Relaxed surfaces of LaAuAl (Pnma)

Miller indices refer to the conventional cell with roughly a = 7.8 Å, b = 4.7 Å, c = 7.5 Å. A slab's termination, or an adsorbate's site, needn't be the most stable one. Unless it was free, the lattice is the bulk crystal's, which may come from another functional.

A (101) slab (8 Al, 8 Au and 8 La atoms), relaxed in r2SCAN:
24
Lattice="4.6675 0 0 0 10.9117 0 0 0 24.6203" pbc="T T F"
La 3.501 1.079 7.923
La 1.167 6.493 7.919
Au 1.167 3.266 8.399
Al 3.501 8.682 8.353
Au 1.167 9.742 8.923
Al 3.501 4.219 8.986
Al 1.167 1.223 10.093
Au 3.501 6.574 10.094
Al 1.167 7.654 10.919
Au 3.501 2.132 11.151
La 3.501 9.927 11.248
La 1.167 4.303 11.399
La 3.501 6.54 13.221
La 1.167 0.916 13.372
Au 1.167 8.711 13.469
Al 3.501 3.189 13.701
Au 1.167 4.269 14.526
Al 3.501 9.62 14.528
Al 1.167 6.624 15.634
Au 3.501 1.101 15.697
Au 3.501 7.577 16.221
Al 1.167 2.161 16.268
La 3.501 4.35 16.702
La 1.167 9.764 16.697

A (101) slab with Al4La2 beyond the crystal's formula (18 Al, 14 Au and 16 La atoms), relaxed in r2SCAN:
48
Lattice="4.6675 0 0 0 21.8235 0 0 0 24.6203" pbc="T T F"
La 3.501 1.064 7.943
La 1.167 6.452 7.906
La 3.501 11.972 7.901
La 1.167 17.418 7.978
Al 1.167 14.156 8.175
Al 3.501 8.649 8.333
Au 1.167 3.249 8.403
Al 3.501 19.614 8.413
Au 1.167 20.665 8.945
Al 3.501 4.188 9.008
Au 1.167 9.668 8.95
Al 3.501 15.169 9.027
Al 1.167 12.112 10.035
Al 1.167 1.219 10.124
Au 3.501 6.555 10.09
Au 3.501 17.531 10.151
Al 1.167 7.633 10.905
Al 1.167 18.608 10.987
Au 3.501 13.061 11.052
Au 3.501 2.141 11.165
La 3.501 9.923 11.222
La 1.167 15.203 11.345
La 3.501 20.856 11.323
La 1.167 4.301 11.412
La 3.501 6.542 13.208
La 1.167 11.811 13.298
La 3.501 17.463 13.275
La 1.167 0.92 13.398
Au 1.167 8.702 13.456
Al 3.501 14.059 13.634
Au 1.167 19.606 13.568
Al 3.501 3.21 13.715
Au 1.167 4.288 14.53
Al 3.501 9.624 14.496
Au 1.167 15.136 14.469
Al 3.501 20.554 14.586
Al 1.167 6.655 15.612
Al 1.167 17.497 15.594
Au 3.501 1.175 15.67
Au 3.501 12.001 15.675
Au 3.501 7.594 16.217
Al 1.167 13.052 16.207
Al 1.167 2.194 16.287
Al 3.501 18.51 16.446
La 3.501 15.248 16.642
La 3.501 4.391 16.714
La 1.167 9.779 16.677
La 1.167 20.695 16.72

A (101) slab with Au4La2 beyond the crystal's formula (14 Al, 18 Au and 16 La atoms), relaxed in r2SCAN:
48
Lattice="4.6675 0 0 0 21.8235 0 0 0 24.6203" pbc="T T F"
La 1.167 6.443 7.883
La 3.501 11.92 7.918
Au 3.501 19.598 7.934
La 3.501 1.054 7.986
La 1.167 17.569 8.03
Al 3.501 8.608 8.327
Au 1.167 14.151 8.343
Au 1.167 3.224 8.37
Al 3.501 15.166 8.712
Al 3.501 4.179 8.929
Au 1.167 9.687 8.902
Au 1.167 20.662 9.116
Al 1.167 1.28 10.141
Au 3.501 6.512 10.091
Al 1.167 12.081 10.064
Au 3.501 17.356 10.249
Al 1.167 7.611 10.888
Al 1.167 18.445 11.081
La 3.501 20.628 11.098
Au 3.501 2.003 11.226
La 3.501 9.864 11.229
Au 3.501 12.936 11.164
La 1.167 15.155 11.207
La 1.167 4.299 11.367
La 3.501 6.545 13.254
La 1.167 0.979 13.392
Au 1.167 8.84 13.394
La 3.501 17.512 13.414
La 1.167 12.038 13.522
Al 3.501 14.221 13.539
Au 1.167 19.731 13.456
Al 3.501 3.232 13.732
Au 1.167 15.31 14.372
Au 1.167 4.331 14.529
Al 3.501 9.563 14.479
Al 3.501 20.585 14.556
Au 3.501 12.004 15.504
Au 3.501 1.156 15.719
Al 1.167 6.664 15.691
Al 1.167 17.5 15.908
Al 1.167 2.235 16.293
Au 3.501 7.619 16.25
Au 3.501 18.515 16.278
La 1.167 9.789 16.634
La 3.501 15.097 16.59
La 3.501 4.4 16.737
Au 1.167 13.069 16.686
La 1.167 20.747 16.702

A (101) slab with Al4La2 beyond the crystal's formula (10 Al, 6 Au and 8 La atoms), relaxed in r2SCAN:
24
Lattice="4.6675 0 0 0 10.9117 0 0 0 24.6203" pbc="T T F"
La 3.501 1.028 7.923
La 1.167 6.474 7.961
Al 1.167 3.221 8.196
Al 3.501 8.67 8.408
Al 3.501 4.237 9.028
Au 1.167 9.684 8.981
Al 1.167 1.197 10.069
Au 3.501 6.592 10.145
Al 1.167 7.676 10.971
Au 3.501 2.164 11.065
La 3.501 9.947 11.304
La 1.167 4.294 11.355
La 1.167 0.896 13.316
La 3.501 6.549 13.265
Al 3.501 3.167 13.649
Au 1.167 8.679 13.555
Au 1.167 4.251 14.475
Al 3.501 9.646 14.551
Au 3.501 1.159 15.639
Al 1.167 6.606 15.593
Al 1.167 2.173 16.212
Al 3.501 7.622 16.425
La 3.501 4.369 16.659
La 1.167 9.815 16.697

A (101) slab with Au4La2 beyond the crystal's formula (6 Al, 10 Au and 8 La atoms), relaxed in r2SCAN:
24
Lattice="4.6675 0 0 0 10.9117 0 0 0 24.6203" pbc="T T F"
Au 3.501 8.665 7.93
La 3.501 1.025 7.983
La 1.167 6.637 8.004
Au 1.167 3.229 8.341
Al 3.501 4.247 8.694
Au 1.167 9.727 9.1
Al 1.167 1.244 10.127
Au 3.501 6.437 10.225
Al 1.167 7.532 11.058
La 3.501 9.711 11.106
Au 3.501 1.948 11.224
La 1.167 4.268 11.218
La 3.501 6.575 13.403
Au 1.167 8.895 13.396
La 1.167 1.132 13.514
Al 3.501 3.311 13.563
Au 1.167 4.406 14.395
Al 3.501 9.599 14.494
Au 3.501 1.116 15.52
Al 1.167 6.596 15.926
Au 3.501 7.615 16.279
La 3.501 4.206 16.617
La 1.167 9.818 16.637
Au 1.167 2.178 16.69

A (101) slab with Au2La4 beyond the crystal's formula (14 Al, 16 Au and 18 La atoms), relaxed in r2SCAN:
48
Lattice="9.335 0 0 0 10.9117 0 0 0 24.6203" pbc="T T F"
La 1.454 6.279 7.795
La 8.186 8.427 7.79
La 3.499 1.087 7.927
La 8.181 1.23 7.948
La 5.585 6.323 7.867
Al 3.49 8.671 8.236
Au 1.139 3.23 8.448
Au 5.88 3.246 8.437
Al 8.177 4.488 8.512
Au 1.246 9.792 8.875
Au 5.759 9.782 8.873
Al 3.512 4.1 9.105
Al 5.804 1.21 10.121
Au 3.501 6.535 10.139
Al 1.198 1.187 10.151
Au 8.163 6.458 10.153
Al 1.135 7.633 10.747
Al 5.861 7.604 10.845
La 8.147 9.837 11.128
La 3.518 9.841 11.208
Au 8.181 1.944 11.339
Au 3.491 2.107 11.252
La 1.066 4.261 11.337
La 5.931 4.266 11.374
La 3.404 6.577 13.247
La 8.269 6.582 13.283
Au 1.154 8.899 13.282
La 5.817 1.002 13.412
Au 5.844 8.736 13.368
La 1.188 1.006 13.493
Al 3.474 3.239 13.775
Al 8.2 3.21 13.873
Au 5.834 4.308 14.482
Au 1.172 4.385 14.468
Al 3.531 9.633 14.5
Al 8.137 9.656 14.469
Al 5.823 6.743 15.516
Au 3.576 1.061 15.747
Au 8.089 1.051 15.745
Al 1.158 6.355 16.108
Au 3.455 7.597 16.183
Au 8.196 7.613 16.172
Al 5.845 2.172 16.384
La 1.154 9.613 16.672
La 5.836 9.756 16.693
La 1.149 2.416 16.83
La 3.75 4.52 16.753
La 7.881 4.564 16.826
